Relaxed structures from a DFT study of Zr on Cu's site at the coherent twin boundary on (111) in Cu (Fm-3m)

They can include metastable forms and reference structures, such as a clean host or a free molecule. Learned potentials proposed many of the starting structures, and made any amorphous part.

A guest at one site (Cu191Zr), relaxed in r2SCAN:
192
Lattice="7.5852 -4.3793 0 0 8.7586 0 0 0 33.0426" pbc="T T T"
Cu 5.079 -2.932 2.067
Cu 3.812 -0.745 2.083
Cu 6.324 -0.705 2.083
Cu 2.506 1.447 2.067
Cu 5.034 1.45 2.083
Cu 3.773 3.634 2.083
Cu 1.261 3.674 2.083
Cu 2.551 5.829 2.083
Cu 0 5.865 2.067
Cu 1.314 -0.759 2.16
Cu 0 1.517 2.16
Cu 6.271 3.621 2.16
Cu 5.066 -1.464 4.145
Cu 3.784 0.723 4.145
Cu 6.32 0.74 4.145
Cu 2.519 2.916 4.145
Cu 1.266 5.12 4.145
Cu 3.801 5.103 4.145
Cu 6.32 -3.649 4.173
Cu 2.557 -1.476 4.182
Cu 1.265 0.73 4.173
Cu 5.028 2.903 4.182
Cu 0 2.953 4.182
Cu 0 7.298 4.173
Cu 3.805 -2.197 6.224
Cu 6.323 -2.187 6.216
Cu 0 0 6.227
Cu 2.53 -0.003 6.216
Cu 5.057 0 6.21
Cu 1.263 2.192 6.216
Cu 3.78 2.182 6.224
Cu 6.318 2.19 6.216
Cu 0 4.394 6.224
Cu 2.528 4.379 6.21
Cu 5.055 4.377 6.216
Cu 1.267 6.569 6.216
Cu 5.061 -2.922 8.284
Cu 1.266 -0.731 8.281
Cu 3.792 -0.73 8.278
Cu 6.322 -0.73 8.278
Cu 0 1.462 8.281
Cu 2.524 1.457 8.284
Cu 5.057 1.46 8.278
Cu 1.264 3.649 8.278
Cu 3.793 3.649 8.278
Cu 6.319 3.648 8.281
Cu 0 5.844 8.284
Cu 2.529 5.84 8.278
Cu 3.793 -2.19 10.343
Cu 6.322 -2.189 10.345
Cu 0 0 10.341
Cu 2.528 -0.001 10.345
Cu 5.057 0 10.339
Cu 1.263 2.19 10.345
Cu 3.792 2.189 10.343
Cu 6.32 2.191 10.345
Cu 0 4.38 10.343
Cu 2.528 4.379 10.339
Cu 5.057 4.378 10.345
Cu 1.265 6.57 10.345
Cu 6.321 -3.65 12.4
Cu 2.529 -1.46 12.402
Cu 5.058 -1.459 12.399
Cu 1.264 0.73 12.4
Cu 3.793 0.729 12.399
Cu 6.32 0.73 12.399
Cu 0 2.92 12.402
Cu 2.528 2.92 12.399
Cu 5.056 2.919 12.402
Cu 1.265 5.109 12.399
Cu 3.792 5.108 12.399
Cu 0 7.299 12.4
Cu 5.057 -2.92 14.457
Cu 1.265 -0.73 14.458
Cu 3.793 -0.73 14.458
Cu 6.32 -0.729 14.458
Cu 0 1.46 14.458
Cu 2.528 1.46 14.457
Cu 5.056 1.459 14.458
Cu 3.792 3.649 14.458
Cu 6.321 3.649 14.458
Cu 1.265 3.65 14.458
Cu 0 5.839 14.457
Cu 2.529 5.838 14.458
Cu 3.793 -2.19 16.516
Cu 6.321 -2.189 16.516
Cu 0 0 16.516
Cu 2.529 0 16.516
Cu 5.057 0 16.516
Cu 1.264 2.19 16.516
Cu 3.793 2.19 16.516
Cu 6.321 2.189 16.516
Cu 0 4.379 16.516
Cu 2.528 4.379 16.516
Cu 5.056 4.379 16.516
Cu 1.264 6.569 16.516
Cu 6.321 -3.649 18.573
Cu 2.528 -1.46 18.575
Cu 5.056 -1.459 18.573
Cu 1.265 0.73 18.573
Cu 3.793 0.73 18.573
Cu 6.32 0.729 18.573
Cu 0 2.919 18.575
Cu 2.529 2.92 18.573
Cu 5.057 2.92 18.575
Cu 1.265 5.108 18.573
Cu 3.792 5.109 18.573
Cu 0 7.298 18.573
Cu 5.056 -2.919 20.629
Cu 1.264 -0.73 20.632
Cu 3.793 -0.729 20.632
Cu 6.32 -0.73 20.632
Cu 0 1.459 20.632
Cu 2.529 1.46 20.629
Cu 5.058 1.459 20.632
Cu 1.265 3.649 20.632
Cu 6.321 3.65 20.632
Cu 3.792 3.651 20.632
Cu 0 5.838 20.629
Cu 2.528 5.838 20.632
Cu 3.792 -2.189 22.688
Cu 6.32 -2.191 22.687
Cu 0 0 22.691
Cu 2.528 0.001 22.687
Cu 5.057 0 22.692
Cu 1.265 2.189 22.687
Cu 3.793 2.19 22.688
Cu 6.322 2.189 22.687
Cu 0 4.379 22.688
Cu 2.528 4.379 22.692
Cu 5.057 4.381 22.687
Cu 1.263 6.568 22.687
Cu 2.524 -1.457 24.747
Cu 0 2.914 24.747
Cu 5.061 2.922 24.747
Cu 6.319 -3.648 24.75
Cu 5.057 -1.46 24.753
Cu 1.266 0.731 24.75
Cu 3.792 0.73 24.753
Cu 6.322 0.73 24.753
Cu 2.529 2.919 24.753
Cu 1.264 5.109 24.753
Cu 3.793 5.11 24.753
Cu 0 7.297 24.75
Cu 3.78 -2.182 26.808
Cu 6.318 -2.19 26.816
Cu 0 0 26.804
Cu 2.53 0.003 26.816
Cu 5.057 0 26.821
Cu 1.267 2.189 26.816
Cu 3.805 2.197 26.808
Cu 6.323 2.187 26.816
Cu 0 4.365 26.808
Cu 2.528 4.379 26.821
Cu 5.055 4.382 26.816
Cu 1.263 6.567 26.816
Cu 5.028 -2.903 28.85
Cu 2.557 1.476 28.85
Cu 0 5.806 28.85
Cu 1.265 -0.73 28.859
Cu 3.784 -0.723 28.887
Cu 6.32 -0.74 28.887
Cu 0 1.46 28.859
Cu 5.066 1.464 28.887
Cu 1.266 3.639 28.887
Cu 6.32 3.649 28.859
Cu 3.801 3.656 28.887
Cu 2.519 5.843 28.887
Cu 6.271 -3.621 30.871
Cu 5.034 -1.45 30.948
Cu 3.812 0.745 30.948
Cu 6.324 0.705 30.948
Cu 1.314 0.759 30.871
Cu 2.551 2.929 30.948
Cu 1.261 5.085 30.948
Cu 3.773 5.124 30.948
Cu 0 7.241 30.871
Cu 2.506 -1.447 30.965
Cu 0 2.894 30.965
Cu 5.079 2.932 30.965
Cu 3.793 -2.19 33.037
Cu 6.276 -2.112 33.037
Zr 0 0 33.037
Cu 2.618 0 33.037
Cu 5.057 0 33.037
Cu 6.276 2.112 33.037
Cu 3.793 2.19 33.037
Cu 1.309 2.267 33.037
Cu 0 4.379 33.037
Cu 2.528 4.379 33.037
Cu 4.967 4.379 33.037
Cu 1.309 6.491 33.037
